Relaxed point defects in ZrGeO4 (I41/a)

Each is one defect in a periodic cell, named by the atoms that it adds and removes. Nearby atoms may have rearranged, and its site needn't be the most stable one. Unless it was free, the lattice is the bulk crystal's, which may come from another functional.

One O vacancy (Ge16O63Zr16, charge +2), loosely relaxed in r2SCAN:
95
Lattice="-9.7448 0 0 0 -9.7448 0 -4.8724 -4.8724 10.5954" pbc="T T T"
O -1.197 -6.915 0.377
O -3.761 -5.228 0.411
O -1.151 -2.078 0.447
O -3.715 -0.363 0.445
O -6.032 -6.96 0.451
O -8.633 -5.273 0.457
O -6.02 -2.048 0.45
O -8.701 -0.347 0.56
Zr -9.833 -8.425 1.214
Zr -4.898 -8.557 1.312
Ge -7.338 -6.133 1.339
Ge -2.495 -6.095 1.295
Zr -9.754 -3.676 1.315
Zr -4.9 -3.651 1.297
Ge -7.35 -1.235 1.311
Ge -2.422 -1.216 1.35
O -1.477 -9.694 2.219
O -8.162 -7.493 2.208
O -3.26 -7.446 2.167
O -1.596 -4.855 2.189
O -6.471 -4.822 2.195
O -8.169 -2.552 2.184
O -3.288 -2.549 2.176
O -6.596 -9.687 2.295
O -4.04 -4.849 3.039
O -4.005 -9.699 3.065
O -10.524 -7.457 3.094
O -5.689 -7.403 3.099
O -8.893 -4.812 3.083
O -10.652 -2.634 3.107
O -5.694 -2.538 3.099
Zr -2.414 -8.537 3.944
Zr -2.523 -3.768 3.925
Zr -7.281 -3.674 3.929
Ge -4.836 -10.993 3.985
Zr -7.189 -8.465 4.041
Ge -9.744 -6.098 3.975
Ge -4.864 -6.104 3.992
Ge -10.008 -11.467 4.447
O -8.309 -11.69 4.73
O -3.487 -11.812 4.836
O -8.399 -6.908 4.833
O -3.546 -6.946 4.834
O -11.055 -5.251 4.836
O -6.147 -5.232 4.849
O -11.005 -10.095 4.858
O -6.083 -10.076 4.883
O -3.535 -9.366 5.744
O -8.443 -9.344 5.659
O -11.025 -7.67 5.718
O -6.127 -7.647 5.727
O -8.424 -4.463 5.718
O -3.564 -4.494 5.746
O -10.844 -2.763 5.74
O -6.139 -2.778 5.719
Zr -7.254 -10.921 6.61
Ge -9.727 -8.515 6.605
Ge -4.836 -8.517 6.614
Zr -12.181 -6.106 6.622
Zr -7.303 -6.066 6.614
Ge -4.875 -3.646 6.628
Zr -12.209 -10.933 6.67
Ge -9.627 -3.713 6.787
O -4.019 -12.081 7.489
O -8.863 -12.018 7.473
O -10.586 -9.818 7.478
O -5.709 -9.785 7.5
O -8.905 -7.184 7.467
O -4.028 -7.21 7.501
O -10.645 -4.946 7.518
O -5.739 -4.934 7.498
O -8.254 -4.829 8.311
O -11.309 -12.122 8.375
O -6.451 -12.072 8.366
O -13.024 -9.808 8.387
O -8.159 -9.777 8.35
O -11.331 -7.22 8.386
O -6.493 -7.173 8.39
O -13.054 -4.952 8.424
Ge -7.331 -13.349 9.247
Ge -12.183 -13.393 9.274
Zr -9.749 -10.926 9.26
Zr -4.881 -10.93 9.253
Ge -12.187 -8.502 9.275
Ge -7.315 -8.498 9.263
Zr -9.757 -6.1 9.279
Zr -4.898 -6.079 9.283
O -6.059 -14.236 10.118
O -13.501 -12.535 10.12
O -8.647 -12.538 10.131
O -10.899 -9.369 10.142
O -6.008 -9.35 10.126
O -8.641 -7.674 10.125
O -10.923 -14.273 10.188
O -13.477 -7.652 10.158

One O vacancy (Ge16O63Zr16, charge +1, atomic moments summing to 0.7 μB), relaxed in r2SCAN:
95
Lattice="-9.7448 0 0 0 -9.7448 0 -4.8724 -4.8724 10.5954" pbc="T T T"
O -1.177 -6.9 0.404
O -3.753 -5.238 0.429
O -1.139 -2.071 0.44
O -6.026 -6.949 0.468
O -8.622 -5.262 0.453
O -6.004 -2.054 0.463
O -3.73 -0.36 0.465
O -8.687 -0.336 0.543
Zr -9.819 -8.423 1.227
Zr -4.887 -8.535 1.327
Ge -2.48 -6.081 1.325
Zr -9.756 -3.665 1.32
Zr -4.883 -3.656 1.321
Ge -7.326 -1.212 1.293
Ge -2.428 -1.224 1.327
Ge -7.329 -6.108 1.35
O -1.486 -9.711 2.216
O -8.155 -7.471 2.209
O -3.243 -7.446 2.176
O -6.475 -4.785 2.194
O -1.574 -4.832 2.203
O -8.195 -2.463 2.23
O -3.28 -2.528 2.195
O -6.569 -9.657 2.269
O -4.026 -9.681 3.081
O -10.521 -7.47 3.108
O -5.678 -7.366 3.116
O -8.876 -4.824 3.079
O -4.003 -4.814 3.069
O -10.595 -2.599 3.104
O -5.719 -2.537 3.097
Ge -9.724 -10.973 3.874
Ge -4.869 -10.983 3.972
Zr -2.425 -8.553 3.981
Zr -7.184 -8.451 4.039
Ge -9.734 -6.105 3.973
Ge -4.835 -6.064 4.017
Zr -7.311 -3.657 3.971
Zr -2.429 -3.666 3.973
O -3.571 -11.828 4.848
O -11.034 -10.14 4.814
O -3.537 -6.951 4.849
O -8.407 -6.927 4.844
O -11.034 -5.261 4.846
O -8.457 -11.822 4.851
O -6.161 -10.117 4.852
O -6.168 -5.237 4.855
O -8.447 -9.36 5.658
O -3.561 -9.386 5.735
O -11.032 -7.686 5.736
O -6.126 -7.668 5.744
O -8.446 -4.503 5.741
O -3.593 -4.536 5.739
O -6.173 -2.803 5.742
O -11.076 -2.836 5.76
Zr -12.169 -10.976 6.609
Zr -7.318 -10.967 6.603
Ge -9.73 -8.537 6.607
Ge -4.836 -8.535 6.646
Zr -12.166 -6.098 6.632
Zr -7.305 -6.073 6.633
Ge -9.749 -3.657 6.615
Ge -4.87 -3.651 6.619
O -8.897 -12.106 7.495
O -4.019 -12.095 7.489
O -10.585 -9.839 7.473
O -5.731 -9.823 7.484
O -8.885 -7.232 7.483
O -4.013 -7.219 7.511
O -10.599 -4.946 7.513
O -5.724 -4.942 7.507
O -11.338 -12.088 8.408
O -6.472 -12.081 8.378
O -13.044 -9.794 8.378
O -8.169 -9.81 8.361
O -11.319 -7.224 8.393
O -6.456 -7.217 8.384
O -13.034 -4.961 8.426
O -8.167 -4.96 8.388
Ge -7.339 -13.378 9.241
Zr -4.881 -10.935 9.24
Ge -12.185 -13.39 9.275
Zr -9.755 -10.951 9.265
Ge -12.184 -8.513 9.271
Ge -7.318 -8.517 9.252
Zr -9.744 -6.09 9.27
Zr -4.892 -6.079 9.281
O -6.045 -14.226 10.136
O -8.646 -12.557 10.136
O -13.506 -12.537 10.125
O -10.885 -9.369 10.139
O -6.004 -9.352 10.127
O -8.616 -7.671 10.138
O -10.925 -14.271 10.191
O -13.451 -7.641 10.178

One Zr vacancy (Ge16O64Zr15, charge -4), loosely relaxed in r2SCAN:
95
Lattice="-9.7448 0 0 0 -9.7448 0 -4.8724 -4.8724 10.5954" pbc="T T T"
O -1.428 -6.993 0.089
O -8.322 -0.319 0.091
O -6.083 -6.949 0.5
O -8.682 -5.254 0.497
O -3.794 -5.276 0.483
O -1.064 -2.057 0.497
O -5.954 -2.03 0.484
O -3.67 -0.359 0.502
Zr -4.875 -8.525 1.328
Ge -2.426 -6.165 1.267
Zr -9.744 -3.655 1.313
Zr -4.873 -3.652 1.321
Ge -7.321 -1.142 1.27
Ge -7.385 -6.098 1.377
Ge -2.36 -1.206 1.371
O -6.471 -9.59 2.146
O -3.275 -7.461 2.145
O -1.577 -4.861 2.142
O -8.168 -2.449 2.142
O -6.496 -4.731 2.16
O -3.249 -2.574 2.158
O -1.536 -9.954 2.553
O -8.21 -7.099 2.554
O -8.733 -9.719 3.145
O -4.063 -9.631 3.1
O -5.685 -7.415 3.098
O -10.756 -7.335 3.148
O -4.049 -4.81 3.096
O -8.918 -4.679 3.15
O -10.57 -2.63 3.15
O -5.698 -2.494 3.096
Ge -9.816 -10.902 3.833
Ge -9.677 -6.149 3.836
Ge -4.845 -10.952 3.994
Zr -2.38 -8.551 3.958
Zr -7.366 -8.501 3.958
Ge -4.901 -6.097 3.995
Zr -2.423 -3.709 3.956
Zr -7.322 -3.594 3.956
O -8.495 -11.806 4.816
O -3.474 -11.772 4.789
O -6.163 -10.111 4.845
O -3.582 -6.939 4.844
O -6.272 -5.279 4.791
O -10.997 -5.245 4.816
O -10.902 -10.069 5.006
O -8.589 -6.983 5.008
O -3.631 -4.5 5.68
O -6.117 -2.808 5.68
O -3.58 -9.401 5.75
O -8.364 -9.35 5.817
O -11.129 -7.701 5.818
O -6.166 -7.649 5.75
O -8.388 -4.451 5.784
O -11.104 -2.857 5.785
Zr -7.317 -10.999 6.583
Ge -9.746 -8.526 6.567
Ge -4.874 -8.527 6.62
Zr -12.175 -6.053 6.584
Ge -9.746 -3.654 6.62
Zr -12.143 -10.967 6.653
Zr -7.349 -6.085 6.657
Ge -4.873 -3.654 6.67
O -4.049 -12.015 7.418
O -5.698 -5.035 7.422
O -8.949 -12.04 7.454
O -5.751 -9.82 7.488
O -3.997 -7.232 7.487
O -10.544 -5.011 7.455
O -10.592 -9.769 7.558
O -8.9 -7.284 7.558
O -6.415 -12.242 8.231
O -13.076 -4.811 8.231
O -11.339 -12.146 8.422
O -8.121 -9.923 8.448
O -13.033 -9.817 8.392
O -6.458 -7.235 8.394
O -11.372 -7.128 8.449
O -8.154 -4.903 8.423
Ge -7.301 -8.552 9.244
Ge -12.191 -8.5 9.243
Zr -9.804 -10.973 9.281
Zr -4.898 -11.017 9.28
Zr -9.689 -6.078 9.281
Zr -4.847 -6.035 9.282
Ge -12.241 -13.467 9.401
Ge -7.25 -13.327 9.405
O -10.772 -14.226 10.088
O -8.723 -12.572 10.087
O -13.432 -12.393 10.086
O -10.904 -9.35 10.142
O -5.984 -9.339 10.14
O -13.511 -7.717 10.138
O -8.587 -7.7 10.143
O -6.072 -4.67 10.095

One Zr vacancy (Ge16O64Zr15, charge -3, atomic moments summing to 0.9 μB), loosely relaxed in r2SCAN:
95
Lattice="-9.7448 0 0 0 -9.7448 0 -4.8724 -4.8724 10.5954" pbc="T T T"
O -1.424 -6.997 0.093
O -8.342 -0.321 0.106
O -6.091 -6.956 0.495
O -8.685 -5.257 0.491
O -3.797 -5.276 0.48
O -1.066 -2.052 0.485
O -5.954 -2.033 0.481
O -3.672 -0.352 0.499
Zr -4.879 -8.523 1.331
Ge -2.433 -6.162 1.266
Zr -9.749 -3.657 1.308
Zr -4.875 -3.657 1.321
Ge -7.316 -1.151 1.272
Ge -7.386 -6.098 1.369
Ge -2.375 -1.22 1.36
O -1.571 -4.874 2.149
O -8.177 -2.445 2.148
O -6.48 -9.593 2.156
O -3.271 -7.462 2.152
O -6.5 -4.736 2.161
O -3.25 -2.58 2.161
O -1.541 -9.95 2.537
O -8.204 -7.115 2.548
O -8.764 -9.714 3.143
O -4.057 -9.64 3.095
O -5.681 -7.416 3.1
O -4.049 -4.813 3.091
O -8.909 -4.694 3.145
O -10.583 -2.628 3.138
O -5.702 -2.493 3.088
O -10.729 -7.352 3.152
Ge -9.832 -10.917 3.847
Ge -9.679 -6.143 3.859
Ge -4.851 -10.955 3.997
Zr -7.355 -8.492 3.969
Zr -2.386 -8.543 3.968
Ge -4.891 -6.099 3.999
Zr -2.434 -3.715 3.959
Zr -7.31 -3.6 3.955
O -8.496 -11.794 4.805
O -3.489 -11.785 4.791
O -6.171 -10.109 4.84
O -3.572 -6.939 4.847
O -6.255 -5.272 4.794
O -10.996 -5.249 4.821
O -10.931 -10.081 4.991
O -8.564 -6.967 5.002
O -3.586 -9.404 5.743
O -6.158 -7.647 5.747
O -3.621 -4.505 5.682
O -6.126 -2.802 5.675
O -8.383 -9.352 5.806
O -11.107 -7.696 5.813
O -8.389 -4.444 5.788
O -11.095 -2.854 5.774
Zr -12.152 -10.97 6.647
Zr -7.309 -10.985 6.589
Ge -9.742 -8.52 6.592
Ge -4.87 -8.526 6.621
Zr -12.174 -6.058 6.592
Ge -4.874 -3.651 6.646
Ge -9.748 -3.649 6.623
Zr -7.332 -6.083 6.651
O -4.042 -12.035 7.423
O -5.699 -5.015 7.432
O -8.939 -12.041 7.452
O -5.751 -9.812 7.49
O -3.993 -7.236 7.493
O -10.534 -5.008 7.463
O -10.593 -9.777 7.552
O -8.891 -7.268 7.56
O -6.424 -12.218 8.233
O -13.057 -4.832 8.245
O -11.331 -12.147 8.411
O -8.13 -9.904 8.443
O -13.032 -9.823 8.388
O -6.457 -7.227 8.394
O -11.36 -7.144 8.445
O -8.139 -4.893 8.437
Ge -12.194 -8.507 9.239
Ge -7.298 -8.546 9.244
Zr -9.803 -10.964 9.276
Zr -4.895 -11.02 9.275
Zr -9.696 -6.084 9.286
Zr -4.838 -6.043 9.272
Ge -12.233 -13.453 9.381
Ge -7.256 -13.296 9.401
O -10.795 -14.239 10.099
O -8.728 -12.562 10.095
O -13.44 -12.405 10.088
O -10.909 -9.354 10.147
O -5.991 -9.342 10.147
O -13.505 -7.717 10.141
O -8.583 -7.694 10.149
O -6.074 -4.65 10.098

One Ge vacancy (Ge15O64Zr16, charge -4), loosely relaxed in r2SCAN:
95
Lattice="-9.7448 0 0 0 -9.7448 0 -4.8724 -4.8724 10.5954" pbc="T T T"
O -6.036 -6.941 0.429
O -1.162 -6.942 0.441
O -8.581 -0.369 0.442
O -3.707 -0.368 0.43
O -8.647 -5.272 0.483
O -3.784 -5.245 0.458
O -5.96 -2.064 0.458
O -1.097 -2.039 0.483
Zr -9.744 -8.528 1.324
Zr -4.871 -8.527 1.322
Ge -7.325 -6.115 1.337
Ge -2.458 -6.075 1.307
Zr -9.745 -3.657 1.322
Zr -4.873 -3.656 1.32
Ge -7.285 -1.236 1.31
Ge -2.418 -1.196 1.337
O -6.456 -9.693 2.216
O -1.589 -9.616 2.187
O -8.152 -7.442 2.187
O -3.285 -7.364 2.215
O -6.458 -4.818 2.204
O -1.617 -4.752 2.161
O -8.129 -2.559 2.163
O -3.287 -2.492 2.204
O -8.922 -9.703 3.053
O -3.997 -9.654 3.062
O -10.567 -7.351 3.05
O -5.745 -7.399 3.063
O -8.91 -4.814 3.105
O -4.023 -4.778 3.092
O -10.58 -2.497 3.103
O -5.722 -2.531 3.091
Ge -4.823 -10.969 3.928
Ge -4.92 -6.086 3.931
Ge -9.749 -10.938 4.042
Zr -7.362 -8.6 4.05
Zr -2.379 -8.456 4.048
Ge -9.742 -6.119 4.044
Zr -7.309 -3.682 3.987
Zr -2.436 -3.627 3.987
O -8.442 -11.868 4.808
O -3.573 -11.839 4.824
O -11.108 -10.141 4.828
O -6.058 -10.11 4.849
O -8.377 -6.912 4.826
O -3.681 -6.944 4.848
O -11.047 -5.184 4.807
O -6.17 -5.216 4.826
O -8.335 -9.478 5.605
O -11.147 -7.571 5.6
O -8.478 -4.528 5.741
O -11.01 -2.782 5.74
O -3.557 -9.382 5.76
O -6.181 -7.67 5.759
O -3.547 -4.491 5.752
O -6.197 -2.819 5.753
Zr -7.368 -10.87 6.556
Ge -4.871 -8.528 6.593
Zr -12.119 -6.184 6.556
Ge -9.743 -3.654 6.648
Ge -4.871 -3.655 6.621
Zr -12.087 -10.903 6.685
Zr -7.402 -6.154 6.687
O -8.886 -12.088 7.482
O -4.035 -12.075 7.489
O -5.742 -9.795 7.5
O -3.999 -7.26 7.5
O -10.6 -4.966 7.48
O -5.708 -4.98 7.488
O -10.695 -9.935 7.636
O -8.792 -7.121 7.636
O -11.326 -12.211 8.391
O -6.431 -12.101 8.416
O -8.129 -9.892 8.414
O -13.085 -9.83 8.432
O -11.359 -7.162 8.413
O -6.402 -7.225 8.433
O -13.056 -4.953 8.415
O -8.161 -4.843 8.392
Zr -9.816 -10.907 9.192
Ge -12.155 -8.523 9.198
Ge -7.334 -8.531 9.199
Zr -9.671 -6.146 9.191
Ge -12.185 -13.448 9.31
Ge -7.302 -13.351 9.311
Zr -4.898 -10.962 9.254
Zr -4.844 -6.092 9.253
O -5.995 -14.25 10.149
O -13.493 -12.551 10.149
O -6.029 -9.362 10.137
O -13.459 -7.693 10.137
O -10.871 -14.274 10.177
O -8.616 -12.525 10.177
O -10.92 -9.349 10.188
O -8.568 -7.704 10.189

One Ge vacancy (Ge15O64Zr16, charge -3, atomic moments summing to 0.8 μB), loosely relaxed in r2SCAN:
95
Lattice="-9.7448 0 0 0 -9.7448 0 -4.8724 -4.8724 10.5954" pbc="T T T"
O -6.009 -6.939 0.446
O -1.136 -6.939 0.445
O -5.992 -2.088 0.447
O -8.594 -0.374 0.448
O -3.708 -0.367 0.441
O -8.615 -5.252 0.452
O -3.748 -5.249 0.455
O -1.111 -2.052 0.477
Zr -9.74 -8.533 1.329
Zr -4.875 -8.542 1.341
Ge -7.317 -6.114 1.331
Ge -2.44 -6.094 1.322
Zr -9.745 -3.655 1.327
Zr -4.862 -3.656 1.316
Ge -7.293 -1.235 1.312
Ge -2.42 -1.201 1.345
O -6.457 -9.698 2.218
O -1.576 -9.638 2.205
O -8.163 -7.424 2.185
O -3.285 -7.378 2.214
O -6.458 -4.798 2.175
O -1.604 -4.768 2.174
O -8.144 -2.543 2.177
O -3.285 -2.509 2.204
O -8.919 -9.695 3.074
O -3.997 -9.662 3.069
O -10.572 -7.356 3.058
O -5.752 -7.406 3.07
O -8.899 -4.81 3.09
O -4.025 -4.794 3.082
O -10.59 -2.513 3.106
O -5.717 -2.532 3.087
Ge -4.84 -10.964 3.93
Ge -4.924 -6.093 3.937
Ge -9.757 -10.949 4.025
Ge -9.728 -6.111 4.017
Zr -7.309 -3.675 3.983
Zr -2.437 -3.661 3.975
Zr -7.366 -8.583 4.052
Zr -2.38 -8.455 4.053
O -8.457 -11.864 4.823
O -3.569 -11.833 4.819
O -6.086 -10.116 4.847
O -8.393 -6.915 4.833
O -11.033 -5.201 4.813
O -6.181 -5.216 4.816
O -11.101 -10.156 4.853
O -3.684 -6.948 4.85
O -8.336 -9.462 5.645
O -11.181 -7.627 5.637
O -3.593 -9.402 5.743
O -8.476 -4.516 5.742
O -3.561 -4.501 5.735
O -11.035 -2.801 5.746
O -6.19 -2.815 5.743
O -6.186 -7.668 5.761
Zr -12.189 -10.973 6.592
Zr -7.35 -10.875 6.563
Ge -4.872 -8.51 6.6
Zr -12.109 -6.192 6.552
Ge -4.887 -3.682 6.605
Ge -9.742 -3.65 6.645
Zr -7.418 -6.153 6.685
O -8.913 -12.062 7.489
O -4.039 -12.095 7.47
O -5.707 -9.798 7.515
O -4 -7.252 7.507
O -5.725 -4.975 7.502
O -10.62 -4.928 7.502
O -10.66 -9.872 7.561
O -8.846 -7.091 7.614
O -11.34 -12.129 8.403
O -6.433 -12.074 8.431
O -8.156 -9.87 8.417
O -12.959 -9.835 8.387
O -6.424 -7.235 8.424
O -11.364 -7.144 8.424
O -13.064 -4.938 8.417
O -8.162 -4.831 8.392
Ge -12.155 -8.483 9.241
Ge -7.327 -8.537 9.231
Zr -9.676 -6.13 9.198
Ge -12.171 -13.428 9.287
Ge -7.281 -13.356 9.302
Zr -9.742 -10.968 9.262
Zr -4.869 -10.955 9.255
Zr -4.854 -6.083 9.252
O -13.479 -12.543 10.143
O -10.875 -9.366 10.123
O -6.015 -9.373 10.139
O -13.482 -7.695 10.142
O -10.869 -14.255 10.174
O -5.991 -14.248 10.158
O -8.596 -12.532 10.184
O -8.573 -7.696 10.188

One interstitial O atom (Ge16O65Zr16, charge -2), loosely relaxed in r2SCAN:
97
Lattice="-9.7448 0 0 0 -9.7448 0 -4.8724 -4.8724 10.5954" pbc="T T T"
O -6.195 -7.081 0.358
O -1.186 -6.808 0.431
O -8.574 -5.217 0.447
O -1.11 -1.985 0.445
O -3.739 -0.36 0.441
O -6.001 -2.078 0.463
O -8.634 -0.298 0.456
O -4.16 -5.574 0.603
O -2.351 -4.137 0.776
Zr -9.788 -8.463 1.311
Zr -4.867 -8.497 1.301
Ge -7.286 -6.062 1.329
Ge -2.504 -5.939 1.346
Zr -9.86 -3.732 1.289
Zr -4.754 -3.66 1.277
Ge -7.344 -1.232 1.279
Ge -2.439 -1.185 1.333
O -6.464 -9.661 2.158
O -1.572 -9.664 2.212
O -8.185 -7.36 2.187
O -3.227 -7.395 2.197
O -6.381 -4.804 2.204
O -8.217 -2.495 2.199
O -3.343 -2.359 2.311
O -1.346 -5.136 2.572
O -8.881 -9.662 3.085
O -4.045 -9.609 3.091
O -5.726 -7.36 3.053
O -8.805 -4.77 3.096
O -3.927 -4.779 3.088
O -10.618 -2.56 3.1
O -5.709 -2.551 3.088
O -10.534 -7.533 3.175
Ge -9.74 -10.973 3.92
Ge -4.856 -10.969 3.914
Zr -7.33 -8.508 3.94
Ge -4.867 -6.062 3.925
Ge -9.82 -6.038 3.869
Zr -7.297 -3.633 3.947
Zr -2.446 -8.513 3.963
Zr -2.405 -3.654 4.052
O -8.456 -11.801 4.84
O -11.026 -10.123 4.832
O -6.182 -10.118 4.781
O -8.484 -6.906 4.802
O -3.583 -6.905 4.839
O -6.144 -5.222 4.834
O -3.57 -11.791 4.864
O -10.983 -5.224 4.996
O -3.564 -9.354 5.731
O -6.184 -7.674 5.727
O -6.174 -2.791 5.74
O -8.416 -9.346 5.765
O -11.118 -7.703 5.769
O -8.405 -4.475 5.762
O -3.571 -4.483 5.767
O -11.037 -2.794 5.761
Zr -7.311 -10.959 6.612
Zr -12.17 -10.937 6.616
Ge -9.758 -8.505 6.582
Ge -4.883 -8.528 6.599
Zr -7.339 -6.109 6.612
Ge -9.737 -3.669 6.626
Ge -4.889 -3.643 6.635
Zr -12.187 -6.082 6.653
O -5.699 -9.894 7.382
O -8.951 -7.179 7.438
O -8.893 -12.093 7.489
O -4.009 -12.085 7.472
O -10.535 -9.835 7.479
O -4.064 -7.227 7.506
O -5.734 -4.96 7.489
O -10.616 -4.927 7.529
O -11.347 -12.106 8.375
O -6.446 -12.126 8.351
O -12.992 -9.812 8.358
O -11.357 -7.218 8.388
O -6.544 -7.203 8.449
O -8.176 -4.956 8.366
O -13.05 -4.925 8.413
O -8.06 -9.872 8.575
Ge -7.333 -13.395 9.232
Zr -4.855 -10.961 9.218
Ge -12.187 -13.371 9.325
Zr -9.768 -10.961 9.278
Ge -12.206 -8.507 9.299
Zr -9.772 -6.085 9.26
Zr -4.904 -6.081 9.277
Ge -7.233 -8.545 9.505
O -5.542 -9.178 9.812
O -10.906 -14.291 10.149
O -6.038 -14.204 10.143
O -8.664 -12.603 10.091
O -13.553 -12.545 10.121
O -10.926 -9.394 10.141
O -8.745 -7.676 10.054
O -13.39 -7.548 10.204

One interstitial O atom (Ge16O65Zr16, charge -1, atomic moments summing to 0.9 μB), loosely relaxed in r2SCAN:
97
Lattice="-9.7448 0 0 0 -9.7448 0 -4.8724 -4.8724 10.5954" pbc="T T T"
O -6.116 -7.011 0.391
O -1.185 -6.869 0.435
O -1.18 -2.098 0.439
O -6 -2.047 0.448
O -8.55 -5.228 0.458
O -8.657 -0.348 0.463
O -3.74 -0.343 0.453
O -4.228 -5.644 0.655
O -2.728 -4.311 0.668
Zr -9.768 -8.489 1.315
Zr -4.865 -8.505 1.309
Zr -9.688 -3.666 1.321
Zr -4.789 -3.63 1.286
Ge -7.312 -1.189 1.284
Ge -2.439 -1.189 1.329
Ge -7.271 -6.065 1.36
Ge -2.46 -6.016 1.388
O -1.56 -9.673 2.208
O -6.461 -9.631 2.174
O -8.172 -7.365 2.193
O -3.231 -7.419 2.217
O -6.389 -4.77 2.208
O -8.141 -2.495 2.189
O -3.288 -2.413 2.29
O -1.337 -5.032 2.456
O -8.876 -9.656 3.095
O -4.034 -9.626 3.096
O -10.549 -7.484 3.142
O -5.722 -7.343 3.062
O -8.785 -4.756 3.1
O -3.925 -4.785 3.091
O -10.561 -2.546 3.095
O -5.688 -2.518 3.086
Ge -4.851 -6.059 3.948
Ge -9.792 -6.03 3.865
Ge -9.732 -10.957 3.952
Ge -4.858 -10.949 3.961
Zr -7.325 -8.49 3.958
Zr -2.435 -8.521 3.973
Zr -7.265 -3.623 3.971
Zr -2.396 -3.635 4.016
O -8.434 -11.792 4.844
O -11.037 -10.119 4.836
O -6.183 -10.101 4.813
O -8.472 -6.897 4.798
O -3.572 -6.918 4.845
O -6.133 -5.212 4.845
O -3.565 -11.795 4.867
O -10.99 -5.223 4.937
O -3.582 -9.367 5.733
O -6.179 -7.663 5.729
O -11.033 -2.785 5.742
O -6.157 -2.777 5.741
O -8.427 -9.345 5.77
O -11.103 -7.697 5.755
O -8.4 -4.469 5.757
O -3.564 -4.486 5.755
Zr -7.31 -10.952 6.629
Zr -12.186 -10.947 6.614
Ge -9.76 -8.499 6.598
Ge -4.89 -8.527 6.611
Zr -12.186 -6.084 6.627
Zr -7.335 -6.097 6.611
Ge -9.735 -3.658 6.605
Ge -4.881 -3.653 6.629
O -5.71 -9.871 7.432
O -8.947 -7.166 7.434
O -8.904 -12.083 7.48
O -4.01 -12.103 7.489
O -10.566 -9.826 7.475
O -4.052 -7.232 7.504
O -5.734 -4.961 7.491
O -10.627 -4.908 7.508
O -11.36 -12.102 8.372
O -6.449 -12.119 8.37
O -13.013 -9.814 8.369
O -11.351 -7.208 8.371
O -6.513 -7.232 8.423
O -13.058 -4.957 8.401
O -8.172 -4.948 8.367
O -8.105 -9.859 8.55
Ge -7.32 -13.401 9.249
Zr -9.791 -10.98 9.235
Zr -4.859 -10.964 9.247
Zr -9.779 -6.052 9.246
Ge -12.211 -13.391 9.272
Ge -12.189 -8.508 9.266
Zr -4.911 -6.102 9.265
Ge -7.269 -8.533 9.465
O -5.656 -9.24 9.957
O -8.728 -7.6 10.038
O -13.525 -12.555 10.137
O -8.654 -12.592 10.092
O -10.893 -9.362 10.119
O -10.929 -14.257 10.153
O -6.035 -14.245 10.151
O -13.413 -7.596 10.181

One interstitial Zr atom (Ge16O64Zr17, charge +4), loosely relaxed in r2SCAN:
97
Lattice="-9.7448 0 0 0 -9.7448 0 -4.8724 -4.8724 10.5954" pbc="T T T"
O -1.183 -6.955 0.419
O -3.693 -0.349 0.42
O -5.937 -6.944 0.484
O -8.528 -5.291 0.509
O -6.091 -2.013 0.509
O -8.686 -0.364 0.484
O -3.675 -5.236 0.555
O -1.203 -2.072 0.554
Zr -4.892 -8.559 1.316
Zr -9.73 -8.492 1.315
Ge -7.261 -6.162 1.355
Zr -9.531 -3.683 1.362
Zr -5.091 -3.626 1.364
Ge -7.362 -1.147 1.355
Ge -2.379 -6.197 1.504
Ge -2.498 -1.112 1.503
O -1.603 -4.64 1.981
O -3.273 -2.667 1.985
O -6.459 -9.644 2.243
O -8.165 -7.407 2.245
O -1.531 -9.608 2.293
O -3.345 -7.447 2.292
O -6.477 -4.863 2.309
O -8.142 -2.448 2.307
O -3.902 -9.836 3
O -10.723 -7.215 2.999
O -3.978 -4.868 3.129
O -8.933 -4.749 3.141
O -5.687 -2.559 3.141
O -10.638 -2.44 3.128
O -8.883 -9.614 3.16
O -5.739 -7.439 3.16
Ge -9.688 -10.975 3.986
Ge -4.843 -10.991 3.997
Zr -7.31 -8.528 3.971
Zr -2.439 -8.526 3.974
Ge -9.776 -6.063 3.995
Ge -4.929 -6.079 3.984
Zr -7.309 -3.656 3.992
Zr -2.436 -3.654 3.964
O -3.476 -11.797 4.806
O -11.141 -5.255 4.806
O -8.353 -11.758 4.874
O -6.079 -10.072 4.862
O -8.544 -6.985 4.864
O -6.266 -5.301 4.874
O -10.78 -9.949 5.008
O -3.839 -7.104 5.009
O -3.486 -9.434 5.705
O -11.135 -7.621 5.705
O -3.589 -4.534 5.745
O -8.548 -4.408 5.729
O -6.069 -2.904 5.729
O -11.028 -2.774 5.745
O -8.25 -9.383 6.012
O -6.369 -7.674 6.011
Ge -9.894 -8.649 6.43
Ge -4.725 -8.406 6.433
Zr -7.195 -11.216 6.604
Zr -7.424 -5.84 6.609
Zr -12.153 -10.994 6.67
Zr -12.209 -6.06 6.669
Ge -4.807 -3.724 6.74
Ge -9.809 -3.586 6.738
O -5.773 -9.665 7.384
O -8.847 -7.392 7.383
O -4.016 -12.066 7.491
O -8.873 -12.034 7.521
Ge -7.311 -8.529 7.523
O -10.603 -4.987 7.49
O -5.745 -5.02 7.522
O -10.572 -9.816 7.576
O -4.047 -7.237 7.576
O -11.262 -12.157 8.384
O -6.403 -12.171 8.368
O -13.016 -9.841 8.387
O -11.349 -7.21 8.388
O -13.105 -4.893 8.384
O -8.218 -4.881 8.37
O -7.971 -9.784 8.649
O -6.65 -7.266 8.642
Ge -12.184 -13.397 9.279
Ge -7.31 -13.398 9.334
Zr -4.806 -10.977 9.307
Zr -9.712 -10.918 9.322
Ge -12.183 -8.526 9.264
Zr -9.815 -6.072 9.306
Zr -4.912 -6.136 9.321
O -5.57 -9.313 10.061
O -9.044 -7.731 10.067
O -10.931 -14.261 10.191
O -6.007 -14.267 10.169
O -13.436 -12.535 10.191
O -8.612 -12.529 10.168
O -10.966 -9.427 10.221
O -13.396 -7.621 10.221
Zr -7.309 -8.53 10.452
